Relaxed structures from a DFT study of the asymmetric 52.2° grain boundary (3 -4 0)/(2 -11 10) (Σ75) in CsCl-type NiAl

They can include metastable forms and reference structures, such as a clean host or a free molecule. Learned potentials proposed many of the starting structures, and made any amorphous part.

A form of the boundary (167 Al and 167 Ni atoms), relaxed in r2SCAN:
334
Lattice="8.5913 0 -0.0042 -2.8638 14.3188 0.0047 3.6522 -0.338 32.4718" pbc="T T T"
Ni -1.432 7.159 0
Ni 4.278 7.172 0.005
Al 0 5.15 0.304
Al 2.863 5.155 0.299
Al 5.724 5.153 0.288
Ni 7.155 3.145 0.693
Ni 1.438 3.154 0.694
Ni 4.293 3.157 0.689
Al 0.005 1.155 0.93
Al 2.871 1.154 0.93
Al 5.723 1.151 0.935
Ni -1.426 13.446 1.054
Ni 1.437 13.436 1.063
Ni 4.298 13.442 1.067
Al 0.004 11.432 1.326
Al 2.867 11.429 1.334
Al 5.728 11.433 1.323
Ni -1.438 9.435 1.72
Ni 1.425 9.424 1.724
Ni 4.295 9.428 1.714
Al -0.018 7.432 2.004
Al 2.855 7.438 2.009
Al 5.724 7.442 2.005
Ni 1.43 5.426 2.296
Ni 4.299 5.433 2.274
Ni 7.133 5.426 2.258
Al -0.007 3.439 2.691
Al 2.878 3.44 2.702
Al 5.728 3.437 2.703
Ni 4.305 1.439 2.993
Ni 1.455 1.455 2.973
Ni 7.165 1.452 2.966
Al 0.015 13.736 3.072
Al 2.871 13.73 3.079
Al 5.757 13.742 3.073
Ni -1.424 11.723 3.285
Ni 1.43 11.71 3.304
Ni 4.316 11.714 3.302
Al -0.029 9.717 3.72
Al 2.846 9.719 3.713
Al 5.739 9.729 3.724
Ni 1.379 7.734 4.009
Ni 4.296 7.744 4.018
Ni 7.127 7.73 4.049
Al -0.071 5.699 4.245
Al 2.876 5.721 4.267
Al 5.689 5.716 4.277
Ni 1.432 3.729 4.737
Ni 4.328 3.73 4.795
Ni 7.143 3.705 4.789
Al 2.903 1.74 5.02
Al 5.736 1.735 5.008
Al 8.619 1.763 4.983
Ni 4.343 14.045 5.02
Ni -1.37 14.041 5.068
Ni 1.44 14.006 5.074
Al 0.004 11.998 5.272
Al 2.919 11.981 5.266
Al 5.775 11.997 5.274
Ni 1.335 9.973 5.749
Ni 4.306 10.014 5.735
Ni 7.198 10.014 5.853
Al 2.795 8.036 5.986
Ni 1.376 5.985 6.066
Al -0.095 7.941 6.099
Al 5.705 8.053 6.066
Ni 7.038 5.945 6.187
Ni 4.252 6.035 6.27
Al 2.894 4.016 6.785
Al 0.03 4.072 6.897
Al 8.641 -0.013 6.988
Ni 1.476 2.061 7.019
Al 5.765 3.97 6.954
Al 2.959 14.211 6.979
Ni 7.216 1.957 7.056
Ni 1.509 12.198 7.088
Al 2.945 -0.063 7.162
Ni 4.373 1.974 7.192
Ni -1.395 12.281 7.184
Ni 4.421 12.295 7.193
Al 2.805 10.225 7.71
Al 5.625 10.356 7.819
Al 2.412 6.385 8.047
Ni 4.126 8.275 8.01
Ni -0.151 6.274 8.119
Ni 1.187 8.433 8.063
Al 5.696 6.41 8.183
Ni 7.113 8.505 8.207
Al -0.053 10.549 8.191
Ni 1.77 4.093 9.039
Al 3.004 12.39 9.038
Ni 7.321 -0.016 9.068
Ni 2.615 1.3 9.227
Al 8.826 1.96 9.161
Ni 0.565 12.838 9.165
Al 6.891 13.497 9.177
Al 4.914 0.638 9.282
Ni 6.428 2.614 9.416
Al 4.098 3.283 9.416
Al 8.022 4.517 9.721
Ni 4.037 10.343 10.027
Ni 5.698 5.076 10.092
Ni 1.111 6.505 10.137
Al 2.523 8.472 10.141
Al 3.433 5.739 10.208
Al 7.301 7.08 10.173
Ni 4.955 7.699 10.241
Ni 0.099 9.088 10.333
Al 6.348 9.759 10.383
Al 1.377 11.129 10.682
Al 5.056 12.537 10.846
Ni -1.052 11.866 10.88
Ni 2.611 13.357 11.1
Ni 9.287 0.357 11.155
Al 0.238 13.997 11.158
Al 6.954 0.973 11.266
Ni 4.562 1.66 11.411
Al 2.213 2.317 11.385
Ni 8.47 2.908 11.553
Al 6.135 3.51 11.753
Al 1.392 4.86 11.845
Ni 3.798 4.159 11.913
Ni 7.624 5.496 11.996
Al 5.24 6.21 12.145
Ni 2.82 6.904 12.185
Al 0.463 7.537 12.245
Ni 6.684 8.199 12.28
Al 4.283 8.915 12.274
Ni 1.879 9.517 12.434
Al -0.502 10.202 12.554
Ni 5.691 10.909 12.559
Al 3.265 11.558 12.695
Ni 0.871 12.26 12.869
Al 7.024 12.96 12.971
Ni 4.611 13.614 13.046
Al 5.096 -0.007 13.242
Ni 2.705 0.667 13.304
Al 8.935 1.293 13.394
Ni 6.569 1.938 13.56
Al 4.194 2.598 13.677
Ni 1.839 3.275 13.665
Al 8.042 3.914 13.805
Ni 5.659 4.583 13.938
Al 3.264 5.278 14.012
Ni 0.871 5.911 14.054
Al 7.09 6.601 14.153
Ni 4.678 7.297 14.219
Al 2.308 7.943 14.335
Ni -0.087 8.609 14.4
Al 6.134 9.291 14.442
Ni 3.758 9.948 14.48
Al 1.364 10.608 14.648
Ni 7.575 11.297 14.741
Al 5.167 11.953 14.81
Ni 2.772 12.62 14.943
Al 0.378 13.312 15.071
Ni 6.572 13.967 15.188
Al 7.058 0.311 15.3
Ni 4.675 1.005 15.448
Al 2.276 1.662 15.522
Ni 8.485 2.316 15.621
Al 6.105 2.996 15.763
Ni 3.717 3.661 15.848
Al 1.336 4.309 15.892
Ni 7.545 4.989 15.967
Al 5.159 5.662 16.086
Ni 2.764 6.31 16.185
Al 8.978 6.994 16.233
Ni 6.6 7.678 16.289
Al 4.205 8.327 16.387
Ni 1.819 8.999 16.506
Al 8.028 9.679 16.581
Ni 5.647 10.327 16.625
Al 3.259 10.992 16.711
Ni 0.879 11.672 16.852
Al 7.088 12.327 16.952
Ni 4.689 12.983 17.025
Al 2.306 13.678 17.174
Ni 2.792 0.021 17.286
Al 8.986 0.676 17.403
Ni 6.592 1.368 17.53
Al 4.197 2.035 17.664
Ni 1.789 2.691 17.732
Al 8 3.38 17.826
Ni 5.606 4.041 17.994
Al 3.23 4.698 18.032
Ni 9.451 5.379 18.074
Al 7.056 6.045 18.139
Ni 4.686 6.691 18.255
Al 2.274 7.387 18.32
Ni 8.493 8.077 18.42
Al 6.1 8.71 18.462
Ni 3.705 9.405 18.535
Al 1.322 10.074 18.669
Ni 7.525 10.713 18.808
Al 5.17 11.39 18.797
Ni 2.795 12.05 18.914
Al 0.429 12.695 19.08
Ni 6.659 13.321 19.169
Al 4.268 13.995 19.231
Ni 4.753 0.374 19.428
Al 2.34 1.028 19.502
Ni 8.493 1.728 19.605
Al 6.099 2.431 19.778
Ni 3.673 3.08 19.914
Al 9.866 3.786 19.919
Ni 7.485 4.471 20.04
Al 5.081 5.073 20.2
Ni 2.68 5.789 20.194
Al 8.901 6.452 20.229
Ni 6.544 7.084 20.288
Al 4.124 7.778 20.329
Ni 1.74 8.492 20.477
Al 7.972 9.128 20.628
Ni 5.566 9.829 20.561
Al 3.229 10.478 20.72
Ni 0.894 11.08 20.92
Al 7.151 11.671 21.089
Ni 4.802 12.328 21.063
Al 2.41 13.015 21.207
Al 9.126 -0.009 21.316
Ni 0.077 13.631 21.319
Ni 6.753 0.631 21.374
Al 4.308 1.451 21.628
Ni 10.416 2.123 21.594
Al 7.987 2.859 21.792
Al 3.016 4.229 22.091
Ni 9.265 4.9 22.141
Ni 4.409 6.289 22.233
Al 6.841 5.516 22.332
Al 2.063 6.908 22.301
Ni 8.253 7.483 22.337
Al 5.931 8.249 22.266
Ni 5.327 3.645 22.447
Ni 3.666 8.912 22.382
Al 1.342 9.471 22.753
Al 5.266 10.706 23.057
Ni 2.936 11.374 23.058
Ni 6.749 12.688 23.246
Al 4.45 13.35 23.191
Al 2.473 0.491 23.297
Ni 8.799 1.15 23.309
Al 0.538 12.028 23.313
Al 6.36 1.598 23.436
Ni 7.594 9.896 23.434
Ni 2.043 14.004 23.405
Al 9.417 3.44 24.283
Ni 2.251 5.483 24.267
Al 3.668 7.578 24.29
Ni 8.177 5.555 24.41
Al 6.952 7.604 24.426
Ni 9.515 7.715 24.355
Ni 5.238 5.714 24.463
Al 3.739 3.632 24.654
Al 6.559 3.763 24.763
Ni 4.943 1.693 25.281
Ni 10.759 1.708 25.29
Ni 4.991 12.015 25.281
Al 6.419 14.051 25.312
Ni 7.855 1.79 25.386
Ni 2.148 12.031 25.418
Al 6.405 -0.222 25.495
Al 3.599 10.018 25.52
Ni 7.888 11.927 25.454
Al 0.723 14.002 25.486
Al 9.334 9.916 25.577
Al 6.47 9.972 25.688
Ni 5.112 7.953 26.204
Ni 2.326 8.043 26.287
Al 3.659 5.935 26.407
Al 9.459 6.047 26.375
Ni 7.988 8.003 26.408
Al 6.569 5.952 26.487
Ni 2.166 3.974 26.62
Ni 5.058 3.975 26.738
Ni 8.03 4.015 26.724
Al 3.589 1.991 27.2
Al 6.445 2.008 27.208
Al 9.36 1.991 27.202
Ni 10.734 -0.053 27.406
Ni 7.924 -0.018 27.4
Ni 5.021 -0.057 27.454
Al 0.745 12.225 27.49
Al 6.461 12.248 27.454
Al 3.628 12.253 27.466
Ni 2.221 10.283 27.685
Ni 5.036 10.258 27.678
Ni 7.932 10.26 27.737
Al 3.675 8.272 28.197
Al 6.488 8.267 28.207
Al 9.435 8.289 28.229
Ni 2.237 6.259 28.425
Ni 5.068 6.244 28.456
Ni 7.985 6.254 28.465
Al 3.625 4.259 28.75
Al 6.518 4.269 28.761
Al 9.393 4.271 28.754
Ni 5.048 2.275 29.171
Ni 7.934 2.278 29.17
Ni 10.788 2.265 29.189
Al 3.607 0.246 29.401
Al 6.493 0.258 29.394
Al 9.349 0.252 29.401
Ni 2.199 12.537 29.508
Ni 5.059 12.549 29.481
Ni 7.909 12.533 29.501
Al 6.486 10.548 29.772
Al 9.371 10.549 29.783
Al 3.636 10.551 29.771
Ni 2.231 8.562 30.216
Ni 5.065 8.556 30.199
Ni 7.934 8.562 30.177
Al 3.64 6.547 30.469
Al 6.509 6.551 30.465
Al 9.382 6.556 30.47
Ni 7.939 4.564 30.75
Ni 5.069 4.561 30.76
Ni 10.802 4.553 30.753
Al 6.497 2.559 31.14
Al 9.36 2.556 31.148
Al 3.636 2.555 31.151
Ni 5.066 0.546 31.407
Ni 10.79 0.542 31.42
Ni 7.927 0.552 31.411
Al 3.641 12.837 31.538
Al 6.493 12.834 31.543
Al 9.359 12.833 31.544
Ni 2.209 10.843 31.781
Ni 5.071 10.832 31.785
Ni 7.926 10.834 31.779
Al 3.64 8.835 32.186
Al 6.501 8.833 32.175
Al 9.364 8.838 32.17
Ni 5.086 6.817 32.469

A form of the boundary (154 Al and 154 Ni atoms), relaxed in r2SCAN:
308
Lattice="8.5913 0 -0.0082 -2.8638 14.3188 -0.0037 -3.0157 -3.3749 30.0041" pbc="T T T"
Ni -0.012 7.16 0.009
Ni 2.864 7.159 0
Al 1.424 5.143 0.219
Al 4.3 5.143 0.21
Al 7.17 5.141 0.205
Ni -0.003 3.136 0.555
Ni 2.857 3.148 0.56
Ni 5.739 3.143 0.555
Al 1.431 1.147 0.876
Al 4.29 1.149 0.877
Al 7.158 1.144 0.879
Ni -0.003 13.454 1.106
Ni 2.853 13.453 1.122
Ni 5.725 13.451 1.114
Al 1.423 11.45 1.451
Al -1.424 11.452 1.46
Al 4.287 11.451 1.451
Ni 2.872 9.44 1.813
Ni 0.007 9.452 1.821
Ni 5.724 9.461 1.825
Al 1.438 7.447 2.011
Al 4.313 7.444 1.987
Al -1.43 7.452 2.02
Ni -0.005 5.431 2.217
Ni 2.864 5.422 2.181
Ni 5.76 5.415 2.174
Al 4.304 3.427 2.539
Al 1.427 3.431 2.565
Al 7.157 3.427 2.573
Ni -0.007 1.415 2.914
Ni 2.839 1.443 2.912
Ni 5.722 1.441 2.898
Al -1.443 13.733 3.112
Al 4.272 13.741 3.113
Al 1.406 13.754 3.125
Ni 5.728 11.728 3.432
Ni 2.821 11.761 3.44
Ni 0.012 11.739 3.493
Al -1.425 9.748 3.812
Al 1.462 9.751 3.821
Al 4.289 9.755 3.833
Ni 2.921 7.738 4.008
Ni 0.022 7.757 4.047
Ni 5.713 7.761 4.04
Al 4.337 5.71 4.122
Al -1.408 5.727 4.215
Al 1.451 5.729 4.189
Ni 2.925 3.738 4.546
Ni -0.009 3.735 4.575
Ni 5.689 3.707 4.605
Al 1.386 1.744 4.933
Al 7.162 1.75 4.917
Al 4.241 1.751 4.891
Ni -0.038 -0.333 5.067
Ni 2.804 -0.254 5.091
Ni 5.687 -0.249 5.105
Al 4.215 12.037 5.377
Al -1.406 12.02 5.472
Al 1.381 12.014 5.526
Ni 0.025 9.971 5.859
Ni 5.75 10.053 5.876
Ni 2.978 5.986 6.022
Al -1.446 8.019 6.039
Al 1.545 8.049 6.013
Ni 2.905 10.079 5.965
Ni 5.713 5.966 6.059
Ni 0.081 6.079 6.174
Al 4.361 8.01 6.154
Al 1.555 4.03 6.449
Al -1.474 4.003 6.574
Ni 5.623 2.021 6.858
Al 4.274 4.035 6.882
Al 4.214 0.013 7.016
Ni 2.756 1.959 7.021
Al 1.267 -0.012 7.074
Al 7.104 0.142 7.086
Ni 0.001 2.22 7.105
Ni -3.031 12.366 7.201
Ni 2.832 12.33 7.435
Al -1.347 10.447 7.905
Ni 0.017 8.092 7.961
Al 1.509 10.035 8.041
Al 4.473 10.443 8.033
Al -1.621 6.172 8.065
Ni 4.401 6.196 8.097
Al 1.899 6.44 8.081
Ni 0.259 4.682 8.178
Ni 5.889 8.359 8.19
Ni 3.237 8.468 8.237
Al 0.68 12.33 8.816
Ni -1.63 12.791 9.066
Ni 5.089 -0.099 9.157
Al 2.587 0.512 9.228
Ni 0.079 0.822 9.215
Al 6.463 1.928 9.165
Ni 4.031 2.465 9.205
Al 4.414 13.047 9.197
Al 1.443 2.966 9.269
Al 5.096 4.571 9.694
Ni -1.139 3.988 9.852
Ni 2.635 5.113 9.89
Al 0.248 5.991 10.103
Ni -2.226 6.596 10.239
Al 4.052 7.25 10.153
Ni 1.63 7.974 10.163
Al -0.758 8.578 10.197
Al 3.187 9.862 10.441
Ni -3.063 9.247 10.501
Ni 0.844 10.539 10.574
Al -1.514 11.166 10.755
Al 2.384 12.487 10.924
Ni 2.888 -1.148 11.039
Ni 4.732 11.707 11.024
Ni 6.731 0.161 11.13
Al 0.488 -0.542 11.155
Al 4.337 0.898 11.222
Ni 1.886 1.514 11.322
Al -0.48 2.173 11.358
Ni 5.706 2.907 11.427
Al 3.286 3.505 11.538
Ni 0.895 4.175 11.684
Al -1.578 4.967 11.929
Ni 4.566 5.613 11.951
Al 2.2 6.272 12.021
Ni -0.189 7.016 12.188
Al -2.562 7.627 12.336
Ni 3.641 8.247 12.339
Al 1.308 8.921 12.421
Ni -1.021 9.583 12.517
Al -3.422 10.161 12.739
Ni 2.792 10.861 12.716
Al 0.413 11.56 12.823
Al 7.087 -1.422 13.035
Ni -1.986 12.184 12.98
Ni 4.691 -0.747 13.055
Al 2.321 -0.074 13.186
Ni -0.083 0.582 13.259
Al 6.153 1.267 13.288
Ni 3.771 1.948 13.364
Al 1.367 2.591 13.52
Ni -1.012 3.272 13.57
Al 5.165 3.952 13.677
Ni 2.769 4.617 13.777
Al 0.379 5.285 13.935
Ni -2.018 5.98 14.111
Al 4.166 6.628 14.177
Ni 1.778 7.285 14.258
Al -0.585 7.968 14.41
Ni -2.966 8.595 14.561
Al 3.238 9.266 14.576
Ni 0.882 9.957 14.627
Al -1.511 10.589 14.775
Ni -3.891 11.265 14.856
Al 2.303 11.953 14.887
Ni -0.09 12.625 14.996
Al 0.38 -1.023 15.112
Ni 6.574 -0.335 15.143
Al 4.194 0.341 15.225
Ni 1.801 0.973 15.373
Al -0.555 1.665 15.424
Ni 5.649 2.335 15.439
Al 3.268 2.962 15.589
Ni 0.905 3.646 15.742
Al -1.483 4.303 15.823
Ni 4.701 4.95 15.889
Al 2.305 5.646 16.065
Ni -0.086 6.313 16.223
Al -2.482 6.978 16.322
Ni 3.695 7.658 16.429
Al 1.316 8.34 16.48
Ni -1.088 8.982 16.636
Al -3.47 9.664 16.712
Ni 2.767 10.349 16.74
Al 0.362 11.004 16.814
Ni -2.008 11.677 16.945
Ni 4.669 -1.253 17.019
Al -4.404 12.352 16.965
Al 2.27 -0.63 17.176
Ni -0.109 0.069 17.284
Al 6.105 0.77 17.26
Ni 3.704 1.347 17.483
Al 1.375 2.009 17.578
Ni -0.958 2.683 17.661
Al 5.245 3.303 17.664
Ni 2.872 3.915 17.812
Al 0.483 4.659 17.979
Ni -1.883 5.318 18.049
Al 4.261 5.963 18.071
Ni 1.788 6.756 18.316
Al -0.603 7.425 18.462
Ni -3.023 8.023 18.573
Al 3.163 8.758 18.642
Ni 0.797 9.417 18.678
Al -1.654 10.033 18.778
Al 2.196 11.472 18.844
Ni -4.048 10.769 18.87
Ni -2.049 -0.776 18.975
Ni -0.205 12.078 18.961
Al 0.299 -1.557 19.076
Al 4.197 -0.235 19.245
Ni 1.839 0.392 19.425
Ni 5.746 1.684 19.498
Al -0.504 1.068 19.558
Al 3.441 2.353 19.802
Ni 1.053 2.956 19.837
Al -1.369 3.68 19.846
Ni 4.909 4.334 19.761
Al 2.435 4.939 19.897
Ni 0.048 5.818 20.11
Ni 3.822 6.942 20.148
Al -2.413 6.359 20.306
Al 1.24 7.964 20.73
Al -1.731 -2.117 20.802
Ni -1.348 8.465 20.795
Al -3.779 9.002 20.835
Ni 2.604 10.108 20.785
Al 0.096 10.418 20.771
Ni -2.406 11.029 20.842
Ni 4.313 -1.861 20.934
Al 2.003 -1.4 21.183
Ni -0.554 2.462 21.762
Ni 5.385 2.572 21.802
Ni 2.424 6.248 21.821
Al 0.785 4.491 21.918
Ni -1.718 4.734 21.903
Al 4.304 4.758 21.935
Al -1.79 0.488 21.967
Al 1.174 0.896 21.959
Ni 2.666 2.838 22.039
Al 4.03 0.483 22.095
Ni -0.149 -1.4 22.564
Ni 5.714 -1.436 22.798
Ni 2.682 8.71 22.895
Al -4.421 10.788 22.913
Al 1.416 10.942 22.925
Ni -0.073 8.972 22.979
Al -1.531 10.918 22.984
Al -1.591 6.895 23.118
Ni -2.94 8.909 23.142
Al 4.157 6.927 23.426
Al 1.128 6.901 23.551
Al -1.678 2.92 23.846
Ni 2.602 4.851 23.826
Ni -3.03 4.965 23.941
Ni -0.222 0.852 24.035
Al 1.139 2.881 23.987
Al 4.129 2.912 23.961
Ni -0.295 4.944 23.977
Ni -3.067 0.877 24.124
Ni 2.658 0.96 24.141
Al 1.302 -1.084 24.473
Al 4.089 -1.09 24.528
Al -1.532 -1.106 24.622
Ni -3.004 11.179 24.895
Ni -0.121 11.184 24.909
Ni 2.721 11.263 24.933
Al -4.479 9.181 25.083
Al -1.558 9.179 25.108
Al 1.297 9.186 25.067
Ni -3.006 7.224 25.395
Ni 2.692 7.195 25.425
Ni -0.242 7.192 25.453
Al 1.232 5.201 25.811
Al 4.091 5.204 25.785
Al -1.654 5.221 25.877
Ni -3.03 3.169 25.959
Ni -0.238 3.192 25.991
Ni 2.661 3.174 25.953
Al -1.606 1.175 26.166
Al 1.222 1.18 26.179
Al 4.108 1.182 26.187
Ni 2.671 -0.809 26.507
Ni -3.045 -0.798 26.568
Ni -0.138 -0.83 26.559
Al -1.589 -2.811 26.887
Al 1.277 -2.823 26.875
Al 4.126 -2.803 26.888
Ni -3.039 9.489 27.102
Ni -0.156 9.488 27.088
Ni 2.691 9.515 27.085
Al -4.474 7.504 27.427
Al 1.256 7.499 27.434
Al -1.621 7.504 27.46
Ni -3.077 5.515 27.826
Ni -0.181 5.508 27.819
Ni 2.688 5.5 27.783
Al -1.63 3.486 28.012
Al 1.245 3.484 27.989
Al 4.113 3.479 27.979
Ni -3.041 1.469 28.174
Ni -0.189 1.49 28.186
Ni 2.676 1.478 28.179
Al -1.604 -0.521 28.549
Al 1.26 -0.52 28.548
Al 4.107 -0.522 28.54
Ni -3.042 -2.521 28.886
Ni -0.17 -2.522 28.878
Ni 2.686 -2.523 28.893
Al -4.475 9.787 29.121
Al -1.607 9.781 29.123
Al 1.252 9.783 29.124
Ni -3.056 7.788 29.445
Ni -0.174 7.783 29.44
Ni 2.686 7.795 29.445
Al -4.487 5.789 29.794
Al -1.617 5.787 29.789
Al 1.259 5.787 29.78
Ni 2.695 3.77 29.991
